Relaxed crystal structures

Na2Li3AuO4 (C2/m), relaxed in r2SCAN+rVV10:
{"group": "C2/m", "cell": {"a": 4.888, "b": 9.734, "c": 5.144, "beta": 108.21}, "sites": [["Na", "4g", 0, 0.3136, 0], ["Li", "2a", 0, 0, 0], ["Li", "4h", 0, 0.2136, 0.5], ["Au", "2d", 0, 0.5, 0.5], ["O", "8j", 0.2283, 0.1424, 0.2783]]}

NaAgO (I4/mmm), relaxed in r2SCAN+rVV10:
{"group": "I4/mmm", "cell": {"a": 9.371, "c": 4.568}, "sites": [["Na", "8j", 0.1601, 0.5, 0], ["Ag", "8h", 0.1585, 0.1585, 0], ["O", "8i", 0.3106, 0, 0]]}

NaBiO2 (C2/c), relaxed in r2SCAN+rVV10:
{"group": "C2/c", "cell": {"a": 7.312, "b": 7.103, "c": 5.866, "beta": 127.45}, "sites": [["Na", "4e", 0, 0.628, 0.25], ["Bi", "4e", 0, 0.1211, 0.25], ["O", "8f", 0.2127, 0.9219, 0.2492]]}

KNaNb2O6 (R3), relaxed in r2SCAN+rVV10:
{"group": "R3", "cell": {"a": 5.604, "c": 13.832}, "sites": [["Na", "3a", 0, 0, 0.27], ["K", "3a", 0, 0, 0.7563], ["Nb", "3a", 0, 0, 0.0113], ["Nb", "3a", 0, 0, 0.5119], ["O", "9b", 0.1508, 0.3365, 0.0802], ["O", "9b", 0.6668, 0.8676, 0.5817]]}

RbNaNb2O6 (R3m), relaxed in r2SCAN+rVV10:
{"group": "R3m", "cell": {"a": 5.661, "c": 13.962}, "sites": [["Rb", "3a", 0, 0, 0], ["Na", "3a", 0, 0, 0.4828], ["Nb", "3a", 0, 0, 0.2425], ["Nb", "3a", 0, 0, 0.7428], ["O", "9b", 0.1658, 0.8342, 0.3424], ["O", "9b", 0.1677, 0.8323, 0.8402]]}

KNa2Nb3O9 (P3c1), relaxed in r2SCAN+rVV10:
{"group": "P3c1", "cell": {"a": 5.56, "c": 13.785}, "sites": [["K", "2a", 0, 0, 0.257], ["Na", "2c", "2/3", "1/3", 0.6037], ["Na", "2b", "1/3", "2/3", 0.9386], ["Nb", "2a", 0, 0, 0.0117], ["Nb", "2c", "2/3", "1/3", 0.3477], ["Nb", "2b", "1/3", "2/3", 0.6785], ["O", "6d", 0.1148, 0.3355, 0.0807], ["O", "6d", 0.7776, 0.667, 0.4164], ["O", "6d", 0.4762, 0.0038, 0.7478]]}

NaBiTi2O6 (R3), relaxed in r2SCAN+rVV10:
{"group": "R3", "cell": {"a": 5.446, "c": 13.551}, "sites": [["Na", "3a", 0, 0, 0.272], ["Bi", "3a", 0, 0, 0.7827], ["Ti", "3a", 0, 0, 0.0142], ["Ti", "3a", 0, 0, 0.5103], ["O", "9b", 0.1055, 0.335, 0.0807], ["O", "9b", 0.6551, 0.8893, 0.5752]]}

RbNa2Nb3O9 (P3c1), relaxed in r2SCAN+rVV10:
{"group": "P3c1", "cell": {"a": 5.605, "c": 13.866}, "sites": [["Rb", "2a", 0, 0, 0.255], ["Na", "2c", "2/3", "1/3", 0.6024], ["Na", "2b", "1/3", "2/3", 0.9401], ["Nb", "2a", 0, 0, 0.0115], ["Nb", "2c", "2/3", "1/3", 0.3479], ["Nb", "2b", "1/3", "2/3", 0.6784], ["O", "6d", 0.1261, 0.3362, 0.0791], ["O", "6d", 0.7862, 0.6641, 0.4168], ["O", "6d", 0.4883, 0.0029, 0.7467]]}

RbNa2Nb3O9 (P3c1), relaxed in r2SCAN:
{"group": "P3c1", "cell": {"a": 5.629, "c": 13.927}, "sites": [["Rb", "2a", 0, 0, 0.255], ["Na", "2c", "2/3", "1/3", 0.6034], ["Na", "2b", "1/3", "2/3", 0.9414], ["Nb", "2a", 0, 0, 0.0119], ["Nb", "2c", "2/3", "1/3", 0.3483], ["Nb", "2b", "1/3", "2/3", 0.679], ["O", "6d", 0.1326, 0.3356, 0.0788], ["O", "6d", 0.793, 0.6636, 0.4164], ["O", "6d", 0.4899, 0.0022, 0.7462]]}

Na2TlNb3O9 (P3c1), relaxed in r2SCAN+rVV10:
{"group": "P3c1", "cell": {"a": 5.609, "c": 13.88}, "sites": [["Tl", "2a", 0, 0, 0.259], ["Na", "2c", "2/3", "1/3", 0.6051], ["Na", "2b", "1/3", "2/3", 0.9402], ["Nb", "2a", 0, 0, 0.0143], ["Nb", "2c", "2/3", "1/3", 0.3496], ["Nb", "2b", "1/3", "2/3", 0.6791], ["O", "6d", 0.1228, 0.3388, 0.0786], ["O", "6d", 0.7841, 0.6638, 0.418], ["O", "6d", 0.4862, 0.0026, 0.7475]]}

RbNa2Nb3O9 (Pmc21), relaxed in r2SCAN+rVV10:
{"group": "Pmc2_1", "cell": {"a": 11.782, "b": 5.651, "c": 5.683}, "sites": [["Rb", "2a", 0, 0.249, 0], ["Na", "4c", 0.3366, 0.2303, 0.0399], ["Nb", "2b", 0.5, 0.259, 0.5302], ["Nb", "4c", 0.1713, 0.2512, 0.5169], ["O", "2a", 0, 0.2525, 0.488], ["O", "2b", 0.5, 0.0518, 0.7846], ["O", "2b", 0.5, 0.4555, 0.1937], ["O", "4c", 0.1736, 0.003, 0.7359], ["O", "4c", 0.1761, 0.4976, 0.2319], ["O", "4c", 0.3364, 0.2416, 0.4722]]}

RbNa2Nb3O9 (Amm2), relaxed in r2SCAN+rVV10:
{"group": "Amm2", "cell": {"a": 3.934, "b": 16.942, "c": 5.718}, "sites": [["Rb", "2a", 0, 0, 0], ["Na", "4d", 0, 0.1637, 0.4629], ["Nb", "2b", 0.5, 0, 0.4856], ["Nb", "4e", 0.5, 0.1698, 0.9874], ["O", "2a", 0, 0, 0.5212], ["O", "4d", 0, 0.1705, 0.0322], ["O", "4e", 0.5, 0.0829, 0.2697], ["O", "4e", 0.5, 0.0898, 0.7597], ["O", "4e", 0.5, 0.2426, 0.2935]]}

RbNa2Nb3O9 (Cm), relaxed in r2SCAN+rVV10:
{"group": "Cm", "cell": {"a": 9.762, "b": 5.654, "c": 6.915, "beta": 88.74}, "sites": [["Rb", "2a", 0.008, 0, 0.017], ["Na", "2a", 0.6919, 0, 0.3818], ["Na", "2a", 0.3606, 0, 0.702], ["Nb", "2a", 0.0163, 0, 0.5261], ["Nb", "2a", 0.6827, 0, 0.8608], ["Nb", "2a", 0.3485, 0, 0.1972], ["O", "2a", 0.4989, 0, 0.0056], ["O", "2a", 0.1666, 0, 0.3402], ["O", "2a", 0.8325, 0, 0.6707], ["O", "4b", 0.2528, 0.2507, 0.007], ["O", "4b", 0.9137, 0.251, 0.3478], ["O", "4b", 0.584, 0.246, 0.6706]]}
